Relaxed structures: I4/m Hf5Te4(110) on Pmc21 AlGaN2(100) [wurtzite (11-20)]

3 cells of Hf5Te4(110) on 3 of AlGaN2(100), with [1-1-1] along [01-1]; the film is strained by +1.9% and −4.6% in the plane and +1.1% along its normal. The learned potential PET-MAD placed the film on the substrate, for up to three pairs of terminations. DFT then relaxed up to 6 Å on each side of the interface, with the rest of the substrate held and the rest of the film rigid, and the same atoms of each slab alone.

The interface (36 Al, 36 Ga, 30 Hf, 72 N and 24 Te atoms), relaxed in r2SCAN+rVV10:
198
Lattice="5.0877 5.4351 0 -10.1755 5.4351 0 0 0 46.08" pbc="T T F"
N -1.853 1.844 6.929
N -4.398 3.591 6.929
N 0.689 3.591 6.929
N -6.941 7.279 6.929
N -1.854 7.279 6.929
N -4.398 9.027 6.929
Al -0.094 1.993 7.141
Al -2.639 3.441 7.144
Al 2.449 3.441 7.144
Al -5.182 7.428 7.141
Al -0.094 7.428 7.141
Al -2.639 8.876 7.144
Ga -5.078 4.534 8.447
Ga 0.01 4.534 8.447
Ga -7.622 6.335 8.446
Ga -2.534 6.335 8.446
Ga 2.554 6.335 8.446
Ga -5.078 9.969 8.447
N 0.597 0.937 8.497
N -7.035 4.497 8.499
N -1.947 4.497 8.499
N 3.14 4.497 8.499
N -4.49 6.372 8.497
N 0.597 6.372 8.497
N -1.893 1.841 10.063
Al 0.003 1.819 10.088
N -4.438 3.593 10.063
Al -2.542 3.615 10.089
N 0.65 3.593 10.063
Al 2.546 3.615 10.089
N -6.981 7.277 10.063
Al -5.085 7.254 10.088
N -1.893 7.277 10.063
Al 0.003 7.254 10.088
N -4.438 9.028 10.063
Al -2.542 9.05 10.089
N 0.588 0.94 11.641
N -7.043 4.494 11.641
Ga -5.084 4.521 11.637
N -1.956 4.494 11.641
Ga 0.004 4.521 11.637
N 3.132 4.494 11.641
Ga -7.629 6.348 11.637
Ga -2.541 6.348 11.637
Ga 2.547 6.348 11.637
N -4.5 6.375 11.641
N 0.588 6.375 11.641
Ga -5.084 9.956 11.637
Al 0 1.816 13.206
N -1.889 1.854 13.206
N -4.433 3.581 13.206
Al -2.544 3.619 13.206
N 0.655 3.581 13.206
Al 2.544 3.619 13.206
N -6.977 7.289 13.206
Al -5.088 7.251 13.206
N -1.889 7.289 13.206
Al 0 7.251 13.206
N -4.433 9.017 13.206
Al -2.544 9.054 13.206
N 0.58 0.944 14.777
N -7.051 4.491 14.777
Ga -5.09 4.52 14.777
N -1.963 4.491 14.777
Ga -0.002 4.52 14.777
N 3.124 4.491 14.777
Ga -7.634 6.35 14.777
N -4.507 6.379 14.777
Ga -2.546 6.35 14.777
N 0.58 6.379 14.777
Ga 2.542 6.35 14.777
Ga -5.09 9.955 14.777
Al 0 1.816 16.348
N -1.889 1.854 16.348
N -4.433 3.581 16.348
Al -2.544 3.619 16.348
N 0.655 3.581 16.348
Al 2.544 3.619 16.348
N -6.977 7.289 16.348
Al -5.088 7.251 16.348
N -1.889 7.289 16.348
Al 0 7.251 16.348
N -4.433 9.017 16.348
Al -2.544 9.054 16.348
N 0.58 0.944 17.918
N -7.051 4.491 17.918
Ga -5.09 4.52 17.918
N -1.963 4.491 17.918
Ga -0.002 4.52 17.918
N 3.124 4.491 17.918
Ga -7.634 6.35 17.918
N -4.507 6.379 17.918
Ga -2.546 6.35 17.918
N 0.58 6.379 17.918
Ga 2.542 6.35 17.918
Ga -5.09 9.955 17.918
N -1.888 1.845 19.48
Al 0 1.813 19.5
N -4.437 3.579 19.482
Al -2.546 3.614 19.48
N 0.65 3.581 19.501
Al 2.539 3.616 19.491
Al -0.001 7.248 19.493
N -6.985 7.283 19.504
Al -5.092 7.252 19.482
N -1.892 7.293 19.49
N -4.431 9.021 19.476
Al -2.539 9.059 19.49
N -1.961 4.507 21.027
Ga 2.54 6.34 21.044
N -4.518 6.377 21.032
Ga -5.098 9.952 21.02
N 0.583 0.946 21.098
N -7.048 4.503 21.067
Ga -5.085 4.528 21.05
Ga -0.009 4.52 21.064
N 3.128 4.478 21.058
Ga -7.638 6.355 21.079
Ga -2.556 6.354 21.05
N 0.582 6.367 21.064
N -1.875 1.897 22.548
N -4.393 8.929 22.549
N -4.432 3.574 22.587
Al -2.539 3.633 22.609
N -1.879 7.284 22.645
Al 0.004 7.276 22.633
Al -2.517 9.029 22.624
Al -0.019 1.848 22.677
N 0.683 3.604 22.691
Al 2.562 3.664 22.692
Al -5.096 7.164 22.661
N -7.001 7.3 22.708
Ga -5.096 9.943 23.922
N -1.894 4.494 24.115
N 3.245 4.643 24.109
Ga -0.052 4.706 24.094
N -4.51 6.226 24.105
Ga -2.668 6.204 24.064
Ga 2.569 6.444 24.125
N -7.126 4.507 24.209
Ga -7.741 6.323 24.18
N 0.632 6.491 24.209
N 0.506 0.912 24.271
Ga -5.027 4.399 24.266
Hf -0.757 0.54 26.145
Hf -4.018 2.233 26.156
Hf -7.098 4.042 26.226
Te -4.85 8.628 26.46
Te -1.632 6.731 26.636
Te 1.688 4.766 26.695
Te -8.057 6.666 27.141
Te -1.425 3.073 27.196
Te -4.683 4.945 27.375
Hf -0.235 5.261 28.75
Hf -3.555 7.163 28.732
Hf -6.921 8.871 28.67
Hf 2.568 6.397 29.041
Hf -4.213 10.077 29.003
Hf -0.728 8.205 29.074
Hf 0.257 2.051 29.378
Hf -3.063 3.862 29.465
Hf -6.54 5.732 29.451
Te 1.462 4.238 30.863
Te -1.953 6.09 30.905
Te -5.338 7.901 30.887
Hf 4.106 5.144 31.522
Hf 0.714 6.955 31.522
Hf -2.678 8.767 31.522
Te -1.671 2.494 31.603
Te -5.063 4.306 31.603
Te -8.454 6.117 31.603
Te 3.495 4.003 34.117
Te 0.103 5.815 34.117
Te -3.289 7.626 34.117
Hf -2.281 1.355 34.196
Hf -5.673 3.166 34.196
Hf -9.065 4.978 34.196
Te 0.358 2.225 34.874
Te -3.033 4.037 34.874
Te -6.425 5.849 34.874
Hf 1.535 4.418 36.297
Hf -1.857 6.23 36.297
Hf -5.249 8.042 36.297
Hf 4.311 5.526 36.634
Hf 0.919 7.338 36.634
Hf -2.473 9.15 36.634
Hf -1.39 3.032 37.079
Hf -4.782 4.843 37.079
Hf -8.174 6.655 37.079
Te 3.157 3.379 38.549
Te -0.235 5.191 38.549
Te -3.627 7.002 38.549
Hf 2.438 6.111 38.862
Hf -0.954 7.922 38.862
Hf -4.346 9.734 38.862
Te 0.019 1.592 39.245
Te -3.373 3.403 39.245
Te -6.765 5.215 39.245

The strained slab of I4/m Hf5Te4(110) alone (30 Hf and 24 Te atoms), relaxed in r2SCAN+rVV10:
54
Lattice="5.0877 5.4351 0 -10.1755 5.4351 0 0 0 25.92" pbc="T T F"
Te 1.789 4.898 6.57
Te -1.603 6.709 6.571
Te -4.995 8.521 6.571
Hf -0.614 0.383 6.958
Hf -4.007 2.195 6.958
Hf -7.398 4.007 6.959
Te -1.341 3.097 7.286
Te -4.733 4.909 7.286
Te -8.124 6.721 7.286
Hf 3.189 3.439 8.73
Hf -0.202 5.25 8.73
Hf -3.594 7.062 8.73
Hf 2.607 6.407 9.187
Hf -0.785 8.219 9.187
Hf -4.177 10.031 9.187
Hf 0.293 2.082 9.514
Hf -3.099 3.894 9.514
Hf -6.491 5.706 9.514
Te 1.457 4.262 10.933
Te -1.935 6.074 10.932
Te -5.327 7.886 10.932
Hf 4.111 5.143 11.615
Hf 0.719 6.955 11.615
Hf -2.673 8.766 11.615
Te -1.666 2.494 11.695
Te -5.058 4.305 11.695
Te -8.45 6.117 11.695
Te 3.499 4.002 14.209
Te 0.108 5.814 14.209
Te -3.284 7.626 14.209
Hf -2.276 1.354 14.289
Hf -5.668 3.166 14.289
Hf -9.06 4.978 14.289
Te 0.363 2.225 14.966
Te -3.029 4.037 14.966
Te -6.42 5.848 14.966
Hf 1.54 4.418 16.39
Hf -1.852 6.23 16.39
Hf -5.244 8.041 16.39
Hf 4.316 5.526 16.726
Hf 0.924 7.338 16.726
Hf -2.468 9.149 16.726
Hf -1.385 3.031 17.172
Hf -4.777 4.843 17.172
Hf -8.169 6.655 17.172
Te 3.162 3.379 18.641
Te -0.23 5.19 18.641
Te -3.622 7.002 18.641
Hf 2.443 6.11 18.954
Hf -0.949 7.922 18.954
Hf -4.341 9.734 18.954
Te 0.024 1.591 19.337
Te -3.368 3.403 19.337
Te -6.76 5.215 19.337

The interface (36 Al, 36 Ga, 30 Hf, 72 N and 24 Te atoms), relaxed in r2SCAN+rVV10:
198
Lattice="5.0877 5.4351 0 -10.1755 5.4351 0 0 0 46.08" pbc="T T F"
N 0.616 0.947 6.971
N -7.017 4.485 6.971
N -1.93 4.485 6.971
N 3.158 4.485 6.971
N -4.472 6.382 6.971
N 0.616 6.382 6.971
Ga -5.208 4.695 7.15
Ga -0.12 4.695 7.15
Ga -7.752 6.171 7.15
Ga -2.664 6.171 7.15
Ga 2.424 6.171 7.15
Ga -5.208 10.13 7.15
N -1.884 1.845 8.503
Al 0.004 1.836 8.478
N -4.431 3.588 8.504
Al -2.543 3.597 8.477
N 0.656 3.588 8.504
Al 2.545 3.597 8.477
N -6.972 7.28 8.503
Al -5.084 7.271 8.478
N -1.884 7.28 8.503
Al 0.004 7.271 8.478
N -4.432 9.024 8.504
Al -2.543 9.032 8.477
N 0.579 0.953 10.08
N -7.054 4.481 10.079
Ga -5.092 4.528 10.104
N -1.966 4.481 10.079
Ga -0.004 4.528 10.104
N 3.122 4.481 10.079
Ga -7.635 6.341 10.104
Ga -2.547 6.341 10.104
Ga 2.541 6.341 10.104
N -4.509 6.388 10.08
N 0.579 6.388 10.08
Ga -5.092 9.963 10.104
N -1.894 1.85 11.653
Al -0.002 1.818 11.655
N -4.438 3.585 11.654
Al -2.546 3.617 11.655
N 0.649 3.585 11.654
Al 2.541 3.617 11.655
N -6.981 7.285 11.653
Al -5.09 7.253 11.655
N -1.894 7.285 11.653
Al -0.002 7.253 11.655
N -4.438 9.02 11.654
Al -2.546 9.052 11.655
N 0.58 0.944 13.223
N -7.051 4.491 13.223
Ga -5.09 4.52 13.223
N -1.963 4.491 13.223
Ga -0.002 4.52 13.223
N 3.124 4.491 13.223
Ga -7.634 6.35 13.223
N -4.507 6.379 13.223
Ga -2.546 6.35 13.223
N 0.58 6.379 13.223
Ga 2.542 6.35 13.223
Ga -5.09 9.955 13.223
Al 0 1.816 14.793
N -1.889 1.854 14.793
N -4.433 3.581 14.793
Al -2.544 3.619 14.793
N 0.655 3.581 14.793
Al 2.544 3.619 14.793
N -6.977 7.289 14.793
Al -5.088 7.251 14.793
N -1.889 7.289 14.793
Al 0 7.251 14.793
N -4.433 9.017 14.793
Al -2.544 9.054 14.793
N 0.58 0.944 16.364
N -7.051 4.491 16.364
Ga -5.09 4.52 16.364
N -1.963 4.491 16.364
Ga -0.002 4.52 16.364
N 3.124 4.491 16.364
Ga -7.634 6.35 16.364
N -4.507 6.379 16.364
Ga -2.546 6.35 16.364
N 0.58 6.379 16.364
Ga 2.542 6.35 16.364
Ga -5.09 9.955 16.364
Al 0 1.816 17.935
N -1.889 1.854 17.935
N -4.433 3.581 17.935
Al -2.544 3.619 17.935
N 0.655 3.581 17.935
Al 2.544 3.619 17.935
N -6.977 7.289 17.935
Al -5.088 7.251 17.935
N -1.889 7.289 17.935
Al 0 7.251 17.935
N -4.433 9.017 17.935
Al -2.544 9.054 17.935
N 0.59 0.94 19.485
N -7.048 4.502 19.503
Ga -5.089 4.514 19.509
N -1.955 4.491 19.49
Ga 0.001 4.516 19.515
N 3.122 4.489 19.521
Ga -2.544 6.348 19.503
Ga 2.539 6.347 19.506
Ga -7.628 6.355 19.505
N -4.504 6.368 19.498
N 0.583 6.371 19.512
Ga -5.092 9.955 19.501
Al -0.001 1.811 21.032
Al -2.541 3.612 21.046
N -1.889 1.835 21.078
N -4.432 3.576 21.082
N 0.649 3.588 21.115
Al 2.54 3.624 21.098
Al 0 7.249 21.079
N -6.976 7.293 21.092
Al -5.081 7.254 21.061
N -1.89 7.29 21.058
N -4.443 9.018 21.053
Al -2.549 9.051 21.059
N 0.63 0.862 22.547
N -7.038 4.489 22.646
N -1.95 4.541 22.563
Ga -7.609 6.312 22.641
N -4.516 6.366 22.623
Ga -5.088 4.539 22.66
Ga -0.024 4.546 22.704
N 3.103 4.487 22.724
Ga -2.54 6.367 22.664
N 0.618 6.391 22.692
Ga 2.564 6.366 22.709
Ga -5.088 9.881 22.69
Al 0.003 1.817 23.938
N -1.764 1.974 24.129
Al -2.546 3.632 24.067
Al -0.03 7.427 24.113
Al -2.628 8.898 24.073
Al 2.42 3.549 24.188
N -4.391 3.696 24.243
Al -5.103 7.247 24.179
N -1.825 7.275 24.169
N -4.42 8.927 24.153
N 0.572 3.548 24.309
N -7.032 7.279 24.267
Hf -0.782 3.215 26.21
Hf -3.97 4.843 26.268
Hf -7.128 6.684 26.305
Te 0.224 0.421 26.422
Te -6.712 3.952 26.63
Te -3.409 1.959 26.673
Te 2.129 3.894 27.132
Te -1.398 5.751 27.216
Te -4.661 7.565 27.297
Hf 3.27 6.095 28.648
Hf -0.229 7.926 28.738
Hf -3.569 9.791 28.703
Hf 0.903 1.847 28.98
Hf -2.514 3.623 29.021
Hf -5.828 5.433 29.054
Hf 0.283 4.695 29.366
Hf -3.074 6.536 29.444
Hf -6.515 8.382 29.413
Te 1.474 6.895 30.838
Te -1.949 8.749 30.889
Te -5.325 10.557 30.866
Hf -0.971 2.367 31.499
Hf -4.362 4.179 31.499
Hf -7.754 5.991 31.499
Te 1.732 3.341 31.579
Te -1.659 5.153 31.579
Te -5.051 6.965 31.579
Te -1.582 1.227 34.093
Te -4.974 3.038 34.093
Te -8.365 4.85 34.093
Hf 1.122 2.202 34.173
Hf -2.269 4.014 34.173
Hf -5.661 5.825 34.173
Te 0.37 4.884 34.851
Te -3.022 6.696 34.851
Te -6.414 8.508 34.851
Hf 1.546 7.077 36.274
Hf -1.846 8.889 36.274
Hf -5.237 10.701 36.274
Hf -0.765 2.75 36.611
Hf -4.157 4.562 36.611
Hf -7.549 6.373 36.611
Hf 2.013 3.879 37.056
Hf -1.379 5.691 37.056
Hf -4.771 7.502 37.056
Te 3.168 6.038 38.526
Te -0.223 7.85 38.526
Te -3.615 9.661 38.526
Hf 0.753 1.523 38.838
Hf -2.639 3.334 38.838
Hf -6.03 5.146 38.838
Te 0.03 4.251 39.222
Te -3.362 6.062 39.222
Te -6.753 7.874 39.222
